Relaxed structures: P4/nmm CuMnAs(110) on P63/mmc Ti2GaC(0001)

1 cell of CuMnAs(110) on 4 of Ti2GaC(0001), with [1-10] along [1-100]; the film is strained by −0.6% and −2.2% in the plane and +1.6% along its normal. The learned potential PET-MAD placed the film on the substrate, for up to three pairs of terminations. DFT then relaxed up to 6 Å on each side of the interface, with the rest of the substrate held and the rest of the film rigid, and the same atoms of each slab alone.

The interface (10 As, 8 C, 10 Cu, 8 Ga, 10 Mn and 16 Ti atoms), relaxed in r2SCAN+rVV10:
62
Lattice="0 5.3077 0 -6.1288 0 0 0 0 38.4" pbc="T T F"
Ga -6.127 1.769 6.68
Ga -3.063 1.769 6.68
Ga -4.595 4.423 6.68
Ga -1.531 4.423 6.68
Ti -4.598 0.885 8.806
Ti -1.534 0.885 8.806
Ti -3.066 3.539 8.806
Ti -0.002 3.539 8.806
C -4.599 2.653 9.963
C -1.534 2.653 9.963
C -3.067 5.307 9.963
C -0.002 5.307 9.963
Ti -3.067 1.769 11.103
Ti -0.002 1.769 11.103
Ti -4.599 4.423 11.103
Ti -1.535 4.423 11.103
Ga -4.597 0.885 13.261
Ga -1.532 0.885 13.261
Ga -3.064 3.538 13.261
Ga 0 3.538 13.261
Ti -6.111 1.773 15.428
Ti -1.554 4.427 15.428
Ti -3.09 1.762 15.467
Ti -4.574 4.416 15.467
C -6.124 0.012 16.545
C -1.541 2.666 16.545
C -4.569 2.643 16.638
C -3.096 5.297 16.638
Ti -1.547 0.886 17.651
Ti -6.118 3.54 17.651
Ti -4.67 0.883 17.854
Ti -2.995 3.537 17.854
Cu -0.745 2.204 19.689
Cu -0.786 4.859 19.689
Mn -2.854 0.912 20.361
Mn -4.807 3.566 20.362
As -5.245 0.88 20.874
As -2.415 3.533 20.872
Cu -0.768 2.201 22.226
Cu -0.764 4.854 22.226
Mn -4.832 0.875 23.545
As -2.381 0.875 23.537
As -5.28 3.529 23.536
Mn -2.829 3.529 23.545
Cu -0.765 2.204 24.88
Cu -0.765 4.858 24.88
As -5.276 0.877 26.236
Mn -2.848 0.877 26.236
Mn -4.812 3.531 26.236
As -2.384 3.531 26.236
Cu -0.765 2.204 27.593
Cu -0.765 4.858 27.593
Mn -4.812 0.877 28.949
As -2.384 0.877 28.949
As -5.276 3.531 28.949
Mn -2.848 3.531 28.949
Cu -0.765 2.204 30.305
Cu -0.765 4.858 30.305
As -5.276 0.877 31.662
Mn -2.848 0.877 31.662
Mn -4.812 3.531 31.662
As -2.384 3.531 31.662

The strained slab of P4/nmm CuMnAs(110) alone (10 As, 10 Cu and 10 Mn atoms), relaxed in r2SCAN+rVV10:
30
Lattice="0 5.3077 0 -6.1288 0 0 0 0 25.6" pbc="T T F"
Cu -0.764 2.209 6.906
Cu -0.764 4.864 6.906
As -5.256 0.882 7.876
As -2.4 3.536 7.875
Mn -2.784 0.882 8.083
Mn -4.873 3.536 8.083
Cu -0.764 2.208 9.466
Cu -0.764 4.862 9.466
Mn -4.843 0.88 10.728
Mn -2.812 3.534 10.729
As -2.388 0.88 10.767
As -5.266 3.534 10.766
Cu -0.762 2.205 12.122
Cu -0.762 4.859 12.122
As -5.273 0.878 13.478
Mn -2.845 0.878 13.478
Mn -4.809 3.532 13.478
As -2.381 3.532 13.478
Cu -0.762 2.205 14.835
Cu -0.762 4.859 14.835
Mn -4.809 0.878 16.191
As -2.381 0.878 16.191
As -5.273 3.532 16.191
Mn -2.845 3.532 16.191
Cu -0.762 2.205 17.547
Cu -0.762 4.859 17.547
As -5.273 0.878 18.904
Mn -2.845 0.878 18.904
Mn -4.809 3.532 18.904
As -2.381 3.532 18.904

The interface (10 As, 8 C, 10 Cu, 8 Ga, 10 Mn and 16 Ti atoms), relaxed in r2SCAN+rVV10:
62
Lattice="0 5.3077 0 -6.1288 0 0 0 0 40.32" pbc="T T F"
Ga -6.127 1.769 7.396
Ga -3.063 1.769 7.396
Ga -4.595 4.423 7.396
Ga -1.531 4.423 7.396
Ti -4.598 0.885 9.522
Ti -1.534 0.885 9.522
Ti -3.066 3.539 9.522
Ti -0.002 3.539 9.522
C -4.599 2.653 10.679
C -1.534 2.653 10.679
C -3.067 5.307 10.679
C -0.002 5.307 10.679
Ti -3.067 1.769 11.819
Ti -0.002 1.769 11.819
Ti -4.599 4.423 11.819
Ti -1.535 4.423 11.819
Ga -4.597 0.885 13.978
Ga -1.532 0.885 13.978
Ga -3.064 3.538 13.978
Ga 0 3.538 13.978
Ti -1.562 4.448 16.149
Ti -3.102 1.778 16.163
Ti -0.019 1.775 16.16
Ti -4.62 4.445 16.169
C -3.098 0.032 17.317
C -0.02 0.02 17.296
C -4.629 2.664 17.326
C -1.575 2.663 17.28
Ti -0.065 3.539 18.39
Ti -3.085 3.561 18.413
Ti -4.622 0.915 18.515
Ti -1.542 0.889 18.451
As -2.82 2.058 20.534
As -5.826 4.821 20.573
Mn -0.32 2.12 20.863
Mn -2.169 4.688 20.864
Cu -4.319 0.795 22.012
Cu -4.328 3.441 22.036
Mn -2.287 2.112 23.336
Mn -0.268 4.785 23.331
As -5.953 2.13 23.402
As -2.726 4.762 23.402
Cu -4.348 0.797 24.742
Cu -4.349 3.453 24.761
As -2.73 2.122 26.093
Mn -0.302 2.122 26.093
As -5.967 4.776 26.093
Mn -2.266 4.776 26.093
Cu -4.348 0.795 27.449
Cu -4.348 3.449 27.449
As -5.967 2.122 28.806
Mn -2.266 2.122 28.806
As -2.73 4.776 28.806
Mn -0.302 4.776 28.806
Cu -4.348 0.795 30.162
Cu -4.348 3.449 30.162
As -2.73 2.122 31.518
Mn -0.302 2.122 31.518
As -5.967 4.776 31.518
Mn -2.266 4.776 31.518
Cu -4.348 0.795 32.875
Cu -4.348 3.449 32.875

The strained slab of P4/nmm CuMnAs(110) alone (10 As, 10 Cu and 10 Mn atoms), relaxed in r2SCAN+rVV10:
30
Lattice="0 5.3077 0 -6.1288 0 0 0 0 25.6" pbc="T T F"
As -2.822 2.138 6.651
As -5.951 4.792 6.651
Mn -0.359 2.137 6.867
Mn -2.286 4.791 6.866
Cu -4.387 0.811 8.008
Cu -4.387 3.465 8.008
Mn -2.333 2.139 9.296
Mn -0.312 4.793 9.296
As -5.988 2.139 9.48
As -2.786 4.793 9.48
Cu -4.387 0.813 10.782
Cu -4.388 3.467 10.782
As -2.769 2.141 12.122
Mn -0.341 2.141 12.122
As -6.006 4.795 12.122
Mn -2.305 4.795 12.122
Cu -4.388 0.814 13.478
Cu -4.388 3.468 13.478
As -6.006 2.141 14.835
Mn -2.305 2.141 14.835
As -2.769 4.795 14.835
Mn -0.341 4.795 14.835
Cu -4.388 0.814 16.191
Cu -4.388 3.468 16.191
As -2.769 2.141 17.547
Mn -0.341 2.141 17.547
As -6.006 4.795 17.547
Mn -2.305 4.795 17.547
Cu -4.388 0.814 18.904
Cu -4.388 3.468 18.904

The interface (10 As, 8 C, 10 Cu, 8 Ga, 10 Mn and 16 Ti atoms), relaxed in r2SCAN+rVV10:
62
Lattice="0 5.3077 0 -6.1288 0 0 0 0 38.4" pbc="T T F"
Ti -6.128 1.769 6.877
Ti -3.063 1.769 6.877
Ti -4.596 4.423 6.877
Ti -1.531 4.423 6.877
C -4.594 2.653 8.021
C -1.53 2.653 8.021
C -6.126 5.307 8.021
C -3.062 5.307 8.021
Ti -4.593 0.885 9.162
Ti -1.529 0.885 9.162
Ti -6.126 3.539 9.162
Ti -3.061 3.539 9.162
Ga -3.064 1.769 11.324
Ga 0 1.769 11.324
Ga -4.597 4.423 11.324
Ga -1.532 4.423 11.324
Ti -4.592 0.889 13.504
Ti -1.53 0.893 13.508
Ti -6.128 3.546 13.508
Ti -3.067 3.542 13.504
C -6.108 0.007 14.637
C -3.054 0.002 14.649
C -4.604 2.656 14.649
C -1.55 2.661 14.636
Ti -3.1 1.77 15.8
Ti -0.025 1.778 15.783
Ti -4.559 4.425 15.8
Ti -1.506 4.432 15.781
Ga -5.081 0.748 17.901
Ga -2.571 3.399 17.901
Ga -1.75 0.758 17.983
Ga -5.906 3.414 17.984
Cu -3.701 1.952 19.502
Cu -3.948 4.607 19.5
Mn -5.848 0.679 20.652
Mn -1.798 3.332 20.652
As -2.15 0.622 20.802
As -5.497 3.276 20.801
Cu -3.811 1.968 22.107
Cu -3.835 4.622 22.106
As -5.426 0.648 23.444
As -2.22 3.302 23.444
Mn -1.755 0.647 23.491
Mn -5.891 3.301 23.49
Cu -3.823 1.977 24.812
Cu -3.823 4.631 24.812
Mn -5.905 0.65 26.168
As -2.205 0.65 26.168
As -5.441 3.304 26.168
Mn -1.741 3.304 26.168
Cu -3.823 1.977 27.525
Cu -3.823 4.631 27.525
As -5.441 0.65 28.881
Mn -1.741 0.65 28.881
Mn -5.905 3.304 28.881
As -2.205 3.304 28.881
Cu -3.823 1.977 30.237
Cu -3.823 4.631 30.237
Mn -5.905 0.65 31.594
As -2.205 0.65 31.594
As -5.441 3.304 31.594
Mn -1.741 3.304 31.594
